Relaxed structures: Rb2KNbO4

In Rb2KNbO4, every K atom was replaced by Na, Ag or Cs. Each began in the structure of Rb2KNbO4, and the atoms and the lattice relaxed within its symmetry.

Rb2KNbO4 (I-42m), relaxed in PBEsol (our DFT code):
{"group": "I-42m", "cell": {"a": 5.675, "c": 11.443}, "sites": [["K", "2a", 0, 0, 0], ["Nb", "2b", 0, 0, 0.5], ["O", "8i", 0.1893, 0.1893, 0.5935], ["Rb", "4d", 0, 0.5, 0.25]]}

Rb2KNbO4 (I-42m), relaxed in TM (VASP):
{"group": "I-42m", "cell": {"a": 5.667, "c": 11.585}, "sites": [["K", "2a", 0, 0, 0], ["Nb", "2b", 0, 0, 0.5], ["O", "8i", 0.1901, 0.1901, 0.5928], ["Rb", "4d", 0, 0.5, 0.25]]}

Rb2KNbO4 (I-42m), relaxed in sX-LDA (VASP):
{"group": "I-42m", "cell": {"a": 5.549, "c": 11.371}, "sites": [["K", "2a", 0, 0, 0], ["Nb", "2b", 0, 0, 0.5], ["O", "8i", 0.1904, 0.1904, 0.5932], ["Rb", "4d", 0, 0.5, 0.25]]}

Rb2NaNbO4 (I-42m), relaxed in PBEsol (our DFT code):
{"group": "I-42m", "cell": {"a": 5.246, "c": 12.062}, "sites": [["Na", "2a", 0, 0, 0], ["Nb", "2b", 0, 0, 0.5], ["O", "8i", 0.2051, 0.2051, 0.5885], ["Rb", "4d", 0, 0.5, 0.25]]}

Rb2NaNbO4 (I-42m), relaxed in TM (VASP):
{"group": "I-42m", "cell": {"a": 5.166, "c": 12.335}, "sites": [["Na", "2a", 0, 0, 0], ["Nb", "2b", 0, 0, 0.5], ["O", "8i", 0.2084, 0.2084, 0.5875], ["Rb", "4d", 0, 0.5, 0.25]]}

Rb2NaNbO4 (I-42m), relaxed in sX-LDA (VASP):
{"group": "I-42m", "cell": {"a": 5.091, "c": 12.04}, "sites": [["Na", "2a", 0, 0, 0], ["Nb", "2b", 0, 0, 0.5], ["O", "8i", 0.2078, 0.2078, 0.5879], ["Rb", "4d", 0, 0.5, 0.25]]}

Rb2AgNbO4 (I-42m), unstable to distortion according to a learned potential, relaxed in PBEsol (our DFT code):
{"group": "I-42m", "cell": {"a": 5.128, "c": 12.197}, "sites": [["Ag", "2a", 0, 0, 0], ["Nb", "2b", 0, 0, 0.5], ["O", "8i", 0.2089, 0.2089, 0.5883], ["Rb", "4d", 0, 0.5, 0.25]]}

Rb2AgNbO4 (I-42m), unstable to distortion according to a learned potential, relaxed in TM (VASP):
{"group": "I-42m", "cell": {"a": 5.122, "c": 12.358}, "sites": [["Ag", "2a", 0, 0, 0], ["Nb", "2b", 0, 0, 0.5], ["O", "8i", 0.2087, 0.2087, 0.5884], ["Rb", "4d", 0, 0.5, 0.25]]}

Rb2AgNbO4 (I-42m), unstable to distortion according to a learned potential, relaxed in sX-LDA (VASP):
{"group": "I-42m", "cell": {"a": 5.09, "c": 12.044}, "sites": [["Ag", "2a", 0, 0, 0], ["Nb", "2b", 0, 0, 0.5], ["O", "8i", 0.2067, 0.2067, 0.5887], ["Rb", "4d", 0, 0.5, 0.25]]}

Rb2CsNbO4 (I-42m), relaxed in sX-LDA (VASP):
{"group": "I-42m", "cell": {"a": 6.05, "c": 10.187}, "sites": [["Cs", "2a", 0, 0, 0], ["Nb", "2b", 0, 0, 0.5], ["O", "8i", 0.1764, 0.1764, 0.6018], ["Rb", "4d", 0, 0.5, 0.25]]}

Rb2AgNbO4 (I-42m), held on the lattice of Rb2KNbO4, relaxed in PBEsol (our DFT code):
{"group": "I-42m", "cell": {"a": 5.676, "c": 11.443}, "sites": [["Ag", "2a", 0, 0, 0], ["Nb", "2b", 0, 0, 0.5], ["O", "8i", 0.196, 0.196, 0.588], ["Rb", "4d", 0, 0.5, 0.25]]}

Rb2AgNbO4 (I-42m), held on the lattice of Rb2KNbO4, relaxed in TM (VASP):
{"group": "I-42m", "cell": {"a": 5.666, "c": 11.585}, "sites": [["Ag", "2a", 0, 0, 0], ["Nb", "2b", 0, 0, 0.5], ["O", "8i", 0.1971, 0.1971, 0.5873], ["Rb", "4d", 0, 0.5, 0.25]]}

Rb2AgNbO4 (I-42m), held on the lattice of Rb2KNbO4, relaxed in sX-LDA (VASP):
{"group": "I-42m", "cell": {"a": 5.548, "c": 11.375}, "sites": [["Ag", "2a", 0, 0, 0], ["Nb", "2b", 0, 0, 0.5], ["O", "8i", 0.1966, 0.1966, 0.5883], ["Rb", "4d", 0, 0.5, 0.25]]}
